Relaxed structures from a DFT study of these cases:
- the reaction Ni* + PEt3(g) → Ni(PEt3)* at a top Ni atom (originally bonded to 5 Cl) on NiCl2(10-14)
- the reaction Ni(PEt3)* + 2 Cl* → Ni vacancy + NiCl2(PEt3)(g) at a top Ni atom (originally bonded to 5 Cl) on NiCl2(10-14)
- the reaction Ni* + 2 Cl* → Ni vacancy + NiCl2(g) at a top Ni atom (originally bonded to 5 Cl) on NiCl2(10-14)
- the reaction Ni* + 2 Cl* + PEt3(g) → Ni vacancy + NiCl2(PEt3)(g) at a top Ni atom (originally bonded to 5 Cl) on NiCl2(10-14)
- the etch reaction NiCl2(s) + PEt3(g) → NiCl2(PEt3)(g) of bulk NiCl2 (R-3m)
- a top Ni atom (originally bonded to 5 Cl) carrying 1 PEt3 on NiCl2(10-14)

They can include metastable forms and reference structures, such as a clean host or a free molecule. Learned potentials proposed many of the starting structures, and made any amorphous part.

A slab (C6Cl48H15Ni24P, net moment 48 μB), relaxed in r2SCAN+rVV10 with the first 18 atoms held:
94
Lattice="12.4831 0 0 -4.6805 11.5724 0 0 0 27.5" pbc="T T F"
Cl 9.55 1.821 6
Cl 6.689 3.749 6
Cl 3.828 5.678 6
Cl 0.968 7.607 6
Cl -1.893 9.536 6
Cl 7.73 11.464 6
Cl 4.924 1.132 6.312
Cl 2.064 3.06 6.312
Cl -0.797 4.989 6.312
Cl 8.825 6.918 6.312
Cl 5.965 8.847 6.312
Cl 3.104 10.775 6.312
Ni 7.295 1.563 6.384
Ni 4.435 3.492 6.384
Ni 1.574 5.42 6.384
Ni -1.287 7.349 6.384
Ni 8.336 9.278 6.384
Ni 5.475 11.207 6.384
Cl 2.519 0.639 8.745
Ni 4.867 1.045 8.717
Cl 7.224 1.455 8.703
Ni 1.996 2.968 8.717
Cl 4.36 3.382 8.7
Ni -0.86 4.896 8.726
Cl 1.498 5.309 8.703
Cl 6.412 6.434 8.747
Ni 8.766 6.822 8.719
Cl -1.361 7.239 8.703
Ni 5.906 8.763 8.717
Cl 8.264 9.167 8.701
Ni 3.048 10.691 8.72
Cl 5.404 11.103 8.703
Cl -0.355 2.57 8.759
Cl 9.278 4.494 8.761
Cl 3.554 8.362 8.757
Cl 0.696 10.287 8.759
Cl 0.129 0.152 11.142
Ni 2.473 0.576 11.132
Cl 4.82 0.979 11.109
Cl 1.958 2.894 11.102
Cl 6.856 4.038 11.143
Cl -0.9 4.834 11.12
Ni 6.369 6.369 11.134
Cl 8.713 6.761 11.106
Ni 3.513 8.302 11.145
Cl 5.861 8.694 11.109
Ni 0.659 10.228 11.146
Cl 3.003 10.624 11.113
Ni -0.418 2.496 11.155
Ni 9.234 4.411 11.159
Cl 4.004 5.961 11.172
Cl 1.153 7.884 11.182
Cl -1.697 9.807 11.177
Cl 9.736 2.105 11.264
Ni 0.059 0.046 13.447
Ni 6.783 3.926 13.446
Cl -0.389 2.399 13.544
Cl 9.14 4.405 13.547
Ni 3.939 5.864 13.489
Ni 1.091 7.788 13.496
Ni -1.765 9.711 13.493
Cl 2.428 0.485 13.56
Cl 6.297 6.292 13.558
Cl 3.455 8.222 13.571
Cl 0.606 10.145 13.571
Cl 7.318 1.727 13.758
Ni 9.669 2.016 13.822
Cl 5.624 11.298 13.758
Cl 4.528 3.678 13.877
Cl 1.689 5.604 13.913
Cl -1.158 7.527 13.913
Cl 8.472 9.437 13.897
H 3.475 11.028 15.544
H 7.663 4.211 15.896
H 0.186 2.826 16.075
P 9.712 2.068 16.153
H 11.533 0.525 16.34
H 10.202 4.397 16.419
C 3.685 11.178 16.602
H 7.438 1.548 16.652
H 4.635 10.689 16.823
C 11.245 1.403 16.927
C 9.517 3.721 16.936
C 8.093 4.27 16.899
C 8.383 1.09 16.952
C -0.078 2.39 17.037
H 8.083 5.321 17.188
H 2.905 10.674 17.176
H 0.807 1.88 17.422
H 7.434 3.724 17.573
H -0.312 3.207 17.721
H 10.964 1.036 17.92
H 8.493 1.238 18.033
H 9.862 3.644 17.973

A slab (C6Cl48H15Ni24P, net moment 48 μB), relaxed in r2SCAN+rVV10 with the first 18 atoms held:
94
Lattice="12.4831 0 0 -4.6805 11.5724 0 0 0 27.5" pbc="T T F"
Cl 9.55 1.821 6
Cl 6.689 3.749 6
Cl 3.828 5.678 6
Cl 0.968 7.607 6
Cl -1.893 9.536 6
Cl 7.73 11.464 6
Cl 4.924 1.132 6.312
Cl 2.064 3.06 6.312
Cl -0.797 4.989 6.312
Cl 8.825 6.918 6.312
Cl 5.965 8.847 6.312
Cl 3.104 10.775 6.312
Ni 7.295 1.563 6.384
Ni 4.435 3.492 6.384
Ni 1.574 5.42 6.384
Ni -1.287 7.349 6.384
Ni 8.336 9.278 6.384
Ni 5.475 11.207 6.384
Cl 2.518 0.639 8.745
Ni 4.867 1.044 8.715
Cl 7.224 1.457 8.703
Ni 1.997 2.968 8.716
Cl 4.359 3.383 8.7
Ni -0.859 4.898 8.728
Cl 1.5 5.31 8.702
Cl 6.413 6.435 8.747
Ni 8.767 6.823 8.721
Cl -1.359 7.241 8.702
Ni 5.907 8.763 8.716
Cl 8.265 9.168 8.7
Ni 3.048 10.692 8.718
Cl 5.404 11.102 8.703
Cl -0.354 2.572 8.758
Cl 9.28 4.497 8.767
Cl 3.554 8.36 8.755
Cl 0.697 10.286 8.755
Cl 0.129 0.147 11.145
Ni 2.474 0.574 11.132
Cl 4.82 0.975 11.106
Cl 1.961 2.896 11.099
Cl 6.861 4.041 11.138
Cl -0.898 4.84 11.124
Ni 6.369 6.37 11.132
Cl 8.716 6.764 11.109
Ni 3.512 8.3 11.141
Cl 5.859 8.694 11.109
Ni 0.657 10.225 11.141
Cl 3.001 10.622 11.11
Ni -0.409 2.497 11.151
Ni 9.234 4.42 11.17
Cl 4.003 5.957 11.168
Cl 1.153 7.881 11.176
Cl -1.698 9.802 11.171
Cl 9.747 2.115 11.27
Ni 6.779 3.918 13.439
Ni 0.055 0.039 13.453
Cl -0.364 2.403 13.528
Ni 3.936 5.854 13.482
Ni 1.09 7.783 13.49
Ni -1.765 9.706 13.485
Cl 2.431 0.481 13.554
Cl 9.116 4.408 13.577
Cl 6.29 6.286 13.553
Cl 3.451 8.215 13.563
Cl 0.604 10.14 13.566
Cl 7.347 1.724 13.715
Ni 9.706 2.021 13.826
Cl 5.616 11.303 13.777
Cl 4.529 3.667 13.88
Cl 1.686 5.597 13.906
Cl -1.159 7.522 13.905
Cl 8.472 9.433 13.897
H -1.133 4.706 15.209
H 0.243 1.135 15.842
H 7.763 0.022 15.854
P 9.835 2.146 16.155
H -0.067 3.874 16.328
C -0.973 4.475 16.26
H 7.496 2.502 16.478
H 5.902 11.511 16.607
H 9.409 4.406 16.741
H -0.791 5.418 16.778
C 7.741 0.391 16.88
C -0.08 1.064 16.883
C 10.296 3.777 16.868
C 10.892 0.907 17.009
C 8.217 1.84 16.964
H 6.712 0.315 17.235
H 0.422 0.204 17.327
H 0.279 1.96 17.389
H 3.675 11.305 17.494
H 10.422 3.626 17.946
H 8.306 2.161 18.008
H 10.6 0.928 18.065

A slab (C6Cl48H15Ni24P, net moment 48 μB), relaxed in r2SCAN+rVV10 with the first 18 atoms held:
94
Lattice="12.4831 0 0 -4.6805 11.5724 0 0 0 27.5" pbc="T T F"
Cl 9.55 1.821 6
Cl 6.689 3.749 6
Cl 3.828 5.678 6
Cl 0.968 7.607 6
Cl -1.893 9.536 6
Cl 7.73 11.464 6
Cl 4.924 1.132 6.312
Cl 2.064 3.06 6.312
Cl -0.797 4.989 6.312
Cl 8.825 6.918 6.312
Cl 5.965 8.847 6.312
Cl 3.104 10.775 6.312
Ni 7.295 1.563 6.384
Ni 4.435 3.492 6.384
Ni 1.574 5.42 6.384
Ni -1.287 7.349 6.384
Ni 8.336 9.278 6.384
Ni 5.475 11.207 6.384
Cl 2.517 0.64 8.749
Ni 4.867 1.046 8.717
Cl 7.227 1.455 8.704
Ni 1.996 2.969 8.718
Cl 4.361 3.383 8.7
Ni -0.859 4.897 8.725
Cl 1.503 5.308 8.701
Cl 6.404 6.438 8.749
Ni 8.764 6.824 8.716
Cl -1.357 7.238 8.701
Ni 5.905 8.765 8.718
Cl 8.266 9.167 8.7
Ni 3.048 10.692 8.721
Cl 5.405 11.101 8.704
Cl -0.356 2.572 8.76
Cl 9.274 4.497 8.76
Cl 3.55 8.363 8.759
Cl 0.696 10.288 8.762
Ni 2.474 0.576 11.134
Cl 4.821 0.979 11.109
Cl 1.964 2.899 11.101
Cl 6.855 4.04 11.145
Cl -0.899 4.842 11.116
Ni 6.364 6.371 11.134
Cl 8.711 6.769 11.097
Ni 3.508 8.301 11.148
Cl 5.856 8.696 11.111
Ni 0.657 10.227 11.146
Cl 3.003 10.622 11.115
Cl 0.127 0.154 11.154
Ni -0.409 2.501 11.157
Ni 9.232 4.423 11.153
Cl 3.995 5.96 11.18
Cl 1.152 7.881 11.189
Cl -1.698 9.804 11.176
Cl 9.743 2.113 11.276
Ni 0.06 0.052 13.46
Cl -0.361 2.415 13.536
Ni 6.784 3.933 13.452
Cl 9.127 4.454 13.536
Ni 3.936 5.862 13.497
Ni 1.09 7.786 13.503
Ni -1.766 9.705 13.491
Cl 2.434 0.481 13.558
Cl 6.291 6.296 13.557
Cl 3.453 8.221 13.573
Cl 0.604 10.143 13.57
Cl 7.344 1.739 13.77
Ni 9.689 2.065 13.825
Cl 4.531 3.679 13.897
Cl 1.689 5.604 13.943
Cl -1.159 7.522 13.924
Cl 8.472 9.436 13.888
Cl 5.636 11.345 13.856
H -1.084 4.134 15.793
H 3.772 11.302 15.92
P 9.76 2.443 16.116
H 7.475 3.11 16.151
H -0.378 2.66 16.386
H 8.544 4.477 16.397
C -1.199 3.363 16.561
C 8.343 3.452 16.723
H 10.663 0.381 16.874
C 8.524 0.071 16.952
H 7.606 0.613 17.186
C 9.766 0.938 17.156
H 3.888 10.764 17.598
C -1.092 3.985 17.948
H -0.097 4.415 18.078
H -1.814 4.791 18.079
H 9.878 1.23 18.205
C 8.023 3.403 18.215
H 7.146 4.02 18.423
H 7.79 2.389 18.541
H -1.244 3.254 18.744
H 8.842 3.772 18.829

A slab (C6Cl48H15Ni24P, net moment 46 μB), relaxed in r2SCAN+rVV10 with the first 18 atoms held:
94
Lattice="12.4831 0 0 -4.6805 11.5724 0 0 0 27.5" pbc="T T F"
Cl 9.55 1.821 6
Cl 6.689 3.749 6
Cl 3.828 5.678 6
Cl 0.968 7.607 6
Cl -1.893 9.536 6
Cl 7.73 11.464 6
Cl 4.924 1.132 6.312
Cl 2.064 3.06 6.312
Cl -0.797 4.989 6.312
Cl 8.825 6.918 6.312
Cl 5.965 8.847 6.312
Cl 3.104 10.775 6.312
Ni 7.295 1.563 6.384
Ni 4.435 3.492 6.384
Ni 1.574 5.42 6.384
Ni -1.287 7.349 6.384
Ni 8.336 9.278 6.384
Ni 5.475 11.207 6.384
Cl 2.522 0.638 8.749
Ni 4.87 1.046 8.717
Cl 7.226 1.46 8.703
Ni 1.998 2.967 8.718
Cl 4.36 3.384 8.7
Ni -0.857 4.897 8.728
Cl 1.499 5.309 8.702
Cl 6.413 6.432 8.747
Ni 8.767 6.824 8.716
Cl -1.36 7.24 8.701
Ni 5.907 8.764 8.716
Cl 8.262 9.17 8.699
Ni 3.05 10.694 8.72
Cl 5.403 11.106 8.703
Cl -0.354 2.568 8.764
Cl 9.284 4.491 8.769
Cl 3.557 8.36 8.756
Cl 0.702 10.287 8.758
Ni 2.477 0.572 11.136
Cl 4.826 0.976 11.11
Cl 1.965 2.894 11.103
Cl 6.861 4.043 11.145
Cl -0.89 4.841 11.121
Ni 6.37 6.374 11.131
Cl 8.717 6.774 11.096
Ni 3.513 8.299 11.142
Cl 5.859 8.697 11.107
Ni 0.662 10.226 11.143
Cl 3.006 10.623 11.112
Cl 0.129 0.15 11.153
Ni -0.404 2.5 11.157
Ni 9.236 4.434 11.166
Cl 4.002 5.957 11.172
Cl 1.154 7.881 11.179
Cl -1.693 9.802 11.17
Cl 9.747 2.122 11.311
Ni 0.059 0.031 13.461
Cl -0.357 2.404 13.539
Ni 6.805 3.946 13.45
Cl 9.125 4.485 13.55
Ni 3.943 5.856 13.486
Ni 1.097 7.78 13.493
Ni -1.759 9.699 13.484
Cl 2.433 0.473 13.558
Cl 6.29 6.306 13.551
Cl 3.451 8.215 13.565
Cl 0.607 10.141 13.566
Cl 7.403 1.769 13.79
Ni 9.74 2.046 13.83
Cl 5.631 11.29 13.828
Cl 4.553 3.674 13.893
Cl 1.692 5.592 13.923
Cl -1.149 7.515 13.913
Cl 8.481 9.413 13.874
H -0.012 0.432 15.729
H -0.77 3.967 15.811
P 9.958 2.355 16.071
H 10.175 4.723 16.108
H 7.567 0.594 16.264
H 7.738 3.162 16.38
C 10.833 3.923 16.457
C -0.15 0.909 16.703
H 0.385 1.859 16.68
H 10.329 0.124 16.835
C 10.851 1.064 17.022
C 8.367 2.491 16.971
C 7.662 1.155 17.194
H 0.33 0.261 17.437
H 6.657 1.324 17.581
H 8.199 0.539 17.916
H 8.561 2.988 17.926
C -1.262 4.136 17.917
H -0.785 5.111 18.029
H 10.711 1.309 18.08
H -0.555 3.383 18.266
H 10.355 4.119 18.581

A slab (C6Cl48H15Ni24P, net moment 48 μB), relaxed in r2SCAN+rVV10 with the first 18 atoms held:
94
Lattice="12.4831 0 0 -4.6805 11.5724 0 0 0 27.5" pbc="T T F"
Cl 9.55 1.821 6
Cl 6.689 3.749 6
Cl 3.828 5.678 6
Cl 0.968 7.607 6
Cl -1.893 9.536 6
Cl 7.73 11.464 6
Cl 4.924 1.132 6.312
Cl 2.064 3.06 6.312
Cl -0.797 4.989 6.312
Cl 8.825 6.918 6.312
Cl 5.965 8.847 6.312
Cl 3.104 10.775 6.312
Ni 7.295 1.563 6.384
Ni 4.435 3.492 6.384
Ni 1.574 5.42 6.384
Ni -1.287 7.349 6.384
Ni 8.336 9.278 6.384
Ni 5.475 11.207 6.384
Ni 4.867 1.045 8.717
Cl 7.224 1.457 8.703
Ni 1.998 2.969 8.715
Cl 4.361 3.382 8.7
Ni -0.858 4.899 8.727
Cl 1.5 5.312 8.702
Cl 6.414 6.432 8.748
Ni 8.766 6.824 8.72
Cl -1.362 7.241 8.701
Ni 5.905 8.763 8.716
Cl 8.265 9.17 8.7
Ni 3.048 10.692 8.722
Cl 5.4 11.105 8.702
Cl 2.518 0.639 8.753
Cl -0.354 2.572 8.763
Cl 9.281 4.496 8.766
Cl 3.551 8.361 8.758
Cl 0.698 10.288 8.759
Ni 2.474 0.577 11.137
Cl 4.825 0.976 11.11
Cl 1.966 2.901 11.099
Cl -0.897 4.848 11.122
Ni 6.368 6.371 11.135
Cl 8.715 6.768 11.106
Ni 3.511 8.3 11.144
Cl 5.859 8.695 11.107
Ni 0.657 10.226 11.146
Cl 3.001 10.624 11.117
Cl 0.125 0.157 11.163
Ni -0.404 2.507 11.156
Cl 6.863 4.039 11.151
Ni 9.237 4.424 11.164
Cl 4.003 5.957 11.174
Cl 1.149 7.883 11.184
Cl -1.696 9.803 11.177
Cl 9.752 2.12 11.287
Ni 0.058 0.058 13.472
Cl -0.341 2.43 13.536
Ni 6.791 3.937 13.458
Ni 3.937 5.858 13.486
Ni 1.088 7.785 13.498
Ni -1.768 9.705 13.49
Cl 2.439 0.483 13.557
Cl 9.131 4.445 13.559
Cl 6.295 6.296 13.557
Cl 3.45 8.217 13.566
Cl 0.603 10.139 13.57
Cl 7.373 1.76 13.799
Ni 9.729 2.064 13.845
Cl 5.62 11.341 13.842
Cl 4.54 3.674 13.891
Cl 1.683 5.6 13.923
Cl -1.158 7.521 13.923
Cl 8.47 9.438 13.895
H -0.01 0.497 15.76
H -0.768 4.001 15.855
P 9.967 2.386 16.133
H 10.176 4.755 16.148
H 7.576 0.635 16.314
H 7.75 3.195 16.451
C 10.837 3.961 16.505
C -0.132 0.959 16.743
H 0.401 1.911 16.723
H 10.355 0.163 16.917
C 8.379 2.523 17.04
C 10.875 1.108 17.089
C 7.674 1.184 17.25
H 0.364 0.303 17.459
H 6.67 1.349 17.644
H 8.213 0.56 17.964
H 8.567 3.014 18
C -1.254 4.196 17.96
H 10.753 1.356 18.15
H -0.786 5.176 18.061
H -0.538 3.453 18.314
H 10.367 4.176 18.628

A slab (C6Cl48H15Ni24P, net moment 46 μB), relaxed in r2SCAN+rVV10 with the first 18 atoms held:
94
Lattice="12.4831 0 0 -4.6805 11.5724 0 0 0 27.5" pbc="T T F"
Cl 9.55 1.821 6
Cl 6.689 3.749 6
Cl 3.828 5.678 6
Cl 0.968 7.607 6
Cl -1.893 9.536 6
Cl 7.73 11.464 6
Cl 4.924 1.132 6.312
Cl 2.064 3.06 6.312
Cl -0.797 4.989 6.312
Cl 8.825 6.918 6.312
Cl 5.965 8.847 6.312
Cl 3.104 10.775 6.312
Ni 7.295 1.563 6.384
Ni 4.435 3.492 6.384
Ni 1.574 5.42 6.384
Ni -1.287 7.349 6.384
Ni 8.336 9.278 6.384
Ni 5.475 11.207 6.384
Ni 4.869 1.044 8.718
Cl 7.223 1.459 8.703
Cl -0.344 2.568 8.749
Ni 2.001 2.969 8.714
Cl 4.358 3.384 8.7
Ni -0.856 4.901 8.718
Cl 1.502 5.315 8.7
Ni 8.767 6.824 8.718
Cl -1.361 7.248 8.7
Ni 5.907 8.763 8.72
Cl 8.261 9.171 8.702
Ni 3.05 10.693 8.723
Cl 5.403 11.104 8.703
Cl 2.522 0.634 8.756
Cl 9.284 4.496 8.754
Cl 6.413 6.431 8.757
Cl 3.558 8.358 8.764
Cl 0.701 10.284 8.764
Ni 2.475 0.58 11.141
Cl 4.828 0.977 11.113
Ni -0.404 2.508 11.133
Cl 1.97 2.9 11.095
Ni 9.243 4.41 11.146
Cl -0.887 4.851 11.1
Ni 6.374 6.367 11.141
Cl 8.721 6.761 11.104
Cl 5.862 8.696 11.117
Cl 3.006 10.624 11.116
Cl 0.123 0.155 11.177
Cl 6.862 4.033 11.16
Cl 4.005 5.959 11.188
Cl 1.152 7.884 11.194
Ni 3.515 8.301 11.151
Cl -1.7 9.808 11.192
Ni 0.659 10.229 11.151
Cl 9.762 2.119 11.262
Ni 0.064 0.097 13.486
Cl -0.335 2.471 13.503
Ni 6.803 3.93 13.467
Cl 9.165 4.434 13.533
Ni 3.947 5.859 13.5
Ni 1.095 7.796 13.51
Ni -1.766 9.726 13.507
Cl 2.441 0.507 13.568
Cl 6.311 6.292 13.566
Cl 3.458 8.221 13.574
Cl 0.606 10.149 13.575
Cl 7.415 1.768 13.835
Cl 4.548 3.675 13.91
Cl 1.69 5.611 13.941
Cl -1.157 7.538 13.942
Cl 8.47 9.477 13.932
Ni 9.756 2.137 13.962
Cl 5.64 11.434 13.97
H 0.802 2.711 15.823
H -1.256 4.62 15.771
H 8.722 5.195 16.062
H 11.721 0.646 16.181
P 10.206 2.503 16.192
H 7.076 1.844 16.407
C 10.619 4.249 16.602
C 11.687 1.557 16.786
C 0.558 2.265 16.786
C 9.449 5.191 16.873
H 1.342 1.543 17.022
H 9.823 6.211 16.973
H 7.386 3.426 17.108
C 7.513 2.355 17.261
C 8.975 1.961 17.449
H 9.064 0.871 17.474
H 0.603 3.05 17.54
H -1.212 4.22 17.48
H 11.445 1.231 17.803
H 8.935 4.93 17.798
H 6.945 2.08 18.152
H 9.362 2.327 18.408

A slab (C6Cl48H15Ni24P, net moment 48 μB), relaxed in r2SCAN+rVV10 with the first 18 atoms held:
94
Lattice="12.4831 0 0 -4.6805 11.5724 0 0 0 27.5" pbc="T T F"
Cl 9.55 1.821 6
Cl 6.689 3.749 6
Cl 3.828 5.678 6
Cl 0.968 7.607 6
Cl -1.893 9.536 6
Cl 7.73 11.464 6
Cl 4.924 1.132 6.312
Cl 2.064 3.06 6.312
Cl -0.797 4.989 6.312
Cl 8.825 6.918 6.312
Cl 5.965 8.847 6.312
Cl 3.104 10.775 6.312
Ni 7.295 1.563 6.384
Ni 4.435 3.492 6.384
Ni 1.574 5.42 6.384
Ni -1.287 7.349 6.384
Ni 8.336 9.278 6.384
Ni 5.475 11.207 6.384
Ni 4.869 1.045 8.72
Cl 7.225 1.457 8.704
Ni 1.999 2.97 8.715
Cl 4.362 3.382 8.7
Ni -0.857 4.901 8.723
Cl 1.503 5.315 8.7
Ni 8.768 6.825 8.717
Cl -1.358 7.244 8.701
Ni 5.906 8.764 8.717
Cl 8.264 9.17 8.701
Ni 3.048 10.692 8.725
Cl 5.401 11.104 8.703
Cl 2.519 0.638 8.758
Cl -0.352 2.574 8.756
Cl 9.281 4.498 8.758
Cl 6.413 6.433 8.752
Cl 3.553 8.361 8.763
Cl 0.699 10.287 8.765
Ni 2.473 0.581 11.141
Cl 4.826 0.978 11.115
Ni -0.41 2.51 11.144
Cl 1.964 2.904 11.097
Cl -0.892 4.852 11.111
Ni 6.374 6.372 11.14
Cl 8.719 6.77 11.1
Cl 5.862 8.697 11.11
Cl 3.005 10.623 11.12
Cl 0.122 0.158 11.17
Cl 6.864 4.041 11.16
Ni 9.242 4.42 11.154
Cl 4.008 5.959 11.185
Cl 1.152 7.883 11.195
Ni 3.514 8.301 11.151
Cl -1.699 9.806 11.191
Ni 0.659 10.228 11.152
Cl 9.754 2.122 11.276
Ni 0.06 0.079 13.48
Cl -0.349 2.456 13.517
Ni 6.81 3.942 13.47
Cl 9.158 4.458 13.533
Ni 3.947 5.859 13.5
Ni 1.092 7.789 13.508
Ni -1.764 9.719 13.504
Cl 2.433 0.502 13.564
Cl 6.308 6.301 13.566
Cl 3.458 8.218 13.572
Cl 0.606 10.148 13.575
Cl 7.413 1.769 13.812
Ni 9.748 2.113 13.912
Cl 4.557 3.678 13.909
Cl 1.693 5.601 13.934
Cl -1.158 7.532 13.945
Cl 8.47 9.465 13.923
Cl 5.633 11.385 13.908
H 0.761 2.611 15.855
H -1.276 4.557 15.859
H 8.691 5.13 16.088
H 11.651 0.57 16.203
P 10.154 2.442 16.21
H 7.026 1.776 16.39
C 10.574 4.176 16.666
C 11.624 1.479 16.81
C 0.502 2.173 16.817
C 9.401 5.121 16.915
H 9.772 6.14 17.029
H 1.277 1.444 17.065
H 7.326 3.354 17.104
C 7.452 2.282 17.253
H 9.002 0.798 17.472
C 8.912 1.889 17.454
H 0.549 2.963 17.567
H -1.285 4.132 17.563
H 11.377 1.155 17.826
H 8.864 4.855 17.826
H 6.873 2.001 18.134
H 9.287 2.246 18.421

A slab (C6Cl48H15Ni24P, net moment 44 μB), relaxed in r2SCAN+rVV10 with the first 18 atoms held:
94
Lattice="12.4831 0 0 -4.6805 11.5724 0 0 0 27.5" pbc="T T F"
Cl 9.55 1.821 6
Cl 6.689 3.749 6
Cl 3.828 5.678 6
Cl 0.968 7.607 6
Cl -1.893 9.536 6
Cl 7.73 11.464 6
Cl 4.924 1.132 6.312
Cl 2.064 3.06 6.312
Cl -0.797 4.989 6.312
Cl 8.825 6.918 6.312
Cl 5.965 8.847 6.312
Cl 3.104 10.775 6.312
Ni 7.295 1.563 6.384
Ni 4.435 3.492 6.384
Ni 1.574 5.42 6.384
Ni -1.287 7.349 6.384
Ni 8.336 9.278 6.384
Ni 5.475 11.207 6.384
Cl 2.517 0.637 8.747
Ni 4.867 1.044 8.716
Cl 7.226 1.456 8.703
Ni 1.996 2.967 8.718
Cl 4.359 3.381 8.7
Ni -0.859 4.896 8.727
Cl 1.5 5.309 8.702
Cl 6.411 6.434 8.747
Ni 8.766 6.823 8.718
Cl -1.359 7.239 8.701
Ni 5.907 8.764 8.717
Cl 8.264 9.167 8.7
Ni 3.049 10.692 8.72
Cl 5.404 11.104 8.702
Cl -0.355 2.57 8.762
Cl 9.279 4.494 8.761
Cl 3.555 8.363 8.754
Cl 0.699 10.286 8.756
Cl 0.128 0.146 11.147
Ni 2.474 0.572 11.132
Cl 4.821 0.974 11.106
Cl 1.959 2.894 11.103
Cl 6.855 4.041 11.132
Cl -0.9 4.838 11.12
Ni 6.368 6.37 11.131
Cl 8.717 6.762 11.105
Ni 3.512 8.302 11.142
Cl 5.858 8.696 11.11
Ni 0.659 10.225 11.143
Cl 3.004 10.622 11.113
Ni -0.409 2.495 11.156
Ni 9.232 4.417 11.155
Cl 4.001 5.962 11.166
Cl 1.155 7.882 11.178
Cl -1.695 9.8 11.171
Cl 9.746 2.109 11.267
Ni 6.769 3.918 13.43
Ni 0.062 0.039 13.451
Cl -0.382 2.395 13.542
Ni 3.935 5.857 13.48
Ni 1.09 7.786 13.493
Ni -1.763 9.7 13.485
Cl 2.434 0.476 13.554
Cl 9.12 4.41 13.553
Cl 6.29 6.283 13.556
Cl 3.453 8.217 13.569
Cl 0.606 10.137 13.569
Cl 7.317 1.711 13.695
Ni 9.656 2.027 13.831
Cl 5.634 11.316 13.835
Cl 4.516 3.666 13.864
Cl 1.686 5.6 13.9
Cl -1.156 7.516 13.909
Cl 8.475 9.426 13.883
H -0.787 4.304 15.51
H 3.503 11.099 15.541
H 6.717 2.998 16.047
P 9.678 2.194 16.149
H -0.443 1.892 16.366
H 8.856 4.425 16.369
H 7.138 0.458 16.601
C -0.706 4.036 16.564
C 3.37 11.438 16.567
C 11.338 2.596 16.821
C 8.653 3.509 16.929
H 0.338 4.169 16.851
H 10.165 0.022 16.956
C 9.271 0.646 17.049
C 7.151 3.257 17.013
H -1.303 4.745 17.138
H 3.228 10.558 17.197
H 6.644 4.15 17.383
H 6.921 2.439 17.697
H 11.319 2.38 17.896
H 9.063 3.659 17.935
H 9.179 0.914 18.109

A slab (C6Cl48H15Ni24P, net moment 48 μB), relaxed in r2SCAN+rVV10 with the first 18 atoms held:
94
Lattice="12.4831 0 0 -4.6805 11.5724 0 0 0 27.5" pbc="T T F"
Cl 9.55 1.821 6
Cl 6.689 3.749 6
Cl 3.828 5.678 6
Cl 0.968 7.607 6
Cl -1.893 9.536 6
Cl 7.73 11.464 6
Cl 4.924 1.132 6.312
Cl 2.064 3.06 6.312
Cl -0.797 4.989 6.312
Cl 8.825 6.918 6.312
Cl 5.965 8.847 6.312
Cl 3.104 10.775 6.312
Ni 7.295 1.563 6.384
Ni 4.435 3.492 6.384
Ni 1.574 5.42 6.384
Ni -1.287 7.349 6.384
Ni 8.336 9.278 6.384
Ni 5.475 11.207 6.384
Cl 2.519 0.64 8.749
Ni 4.868 1.045 8.716
Cl 7.225 1.458 8.702
Ni 1.997 2.969 8.719
Cl 4.36 3.383 8.7
Ni -0.858 4.898 8.727
Cl 1.501 5.312 8.702
Cl 6.411 6.435 8.747
Ni 8.766 6.823 8.717
Cl -1.359 7.24 8.702
Ni 5.906 8.764 8.717
Cl 8.264 9.169 8.699
Ni 3.048 10.693 8.719
Cl 5.404 11.103 8.702
Cl -0.352 2.573 8.766
Cl 9.28 4.495 8.761
Cl 3.554 8.362 8.756
Cl 0.698 10.287 8.757
Cl 0.131 0.156 11.148
Ni 2.476 0.576 11.134
Cl 4.822 0.976 11.108
Cl 1.963 2.9 11.105
Cl 6.855 4.04 11.139
Cl -0.898 4.84 11.122
Ni 6.369 6.371 11.132
Cl 8.715 6.766 11.099
Ni 3.513 8.302 11.143
Cl 5.859 8.696 11.109
Ni 0.658 10.226 11.143
Cl 3.003 10.624 11.112
Ni -0.405 2.501 11.164
Ni 9.232 4.419 11.154
Cl 4.003 5.961 11.172
Cl 1.154 7.882 11.18
Cl -1.696 9.802 11.172
Cl 9.749 2.112 11.273
Ni 6.777 3.925 13.443
Ni 0.058 0.043 13.452
Cl 9.121 4.427 13.539
Ni 3.94 5.861 13.486
Ni 1.09 7.787 13.494
Ni -1.764 9.703 13.486
Cl 2.434 0.478 13.555
Cl -0.367 2.4 13.556
Cl 6.295 6.292 13.555
Cl 3.454 8.221 13.567
Cl 0.605 10.14 13.567
Cl 7.327 1.727 13.744
Ni 9.679 2.038 13.81
Cl 5.625 11.317 13.794
Cl 4.528 3.676 13.891
Cl 1.689 5.603 13.908
Cl -1.157 7.52 13.914
Cl 8.472 9.431 13.884
H -1.007 4.573 15.345
H 3.478 11.231 15.713
P 9.706 2.248 16.119
H 8.437 4.26 16.283
H 7.415 2.843 16.386
C -1.041 4.448 16.427
H -0.424 2.374 16.463
H 10.422 0.06 16.707
C 11.228 2.989 16.82
C 8.339 3.285 16.769
H -0.094 4.812 16.826
H -1.835 5.091 16.811
C 3.587 11.481 16.768
C 9.568 0.663 17.026
H 7.394 0.494 17.063
H 3.574 10.551 17.339
H 11.195 2.874 17.909
H 9.7 0.873 18.092
C 8.284 3.44 18.285
H 7.452 4.087 18.566
H 9.197 3.889 18.679
H 8.137 2.481 18.783
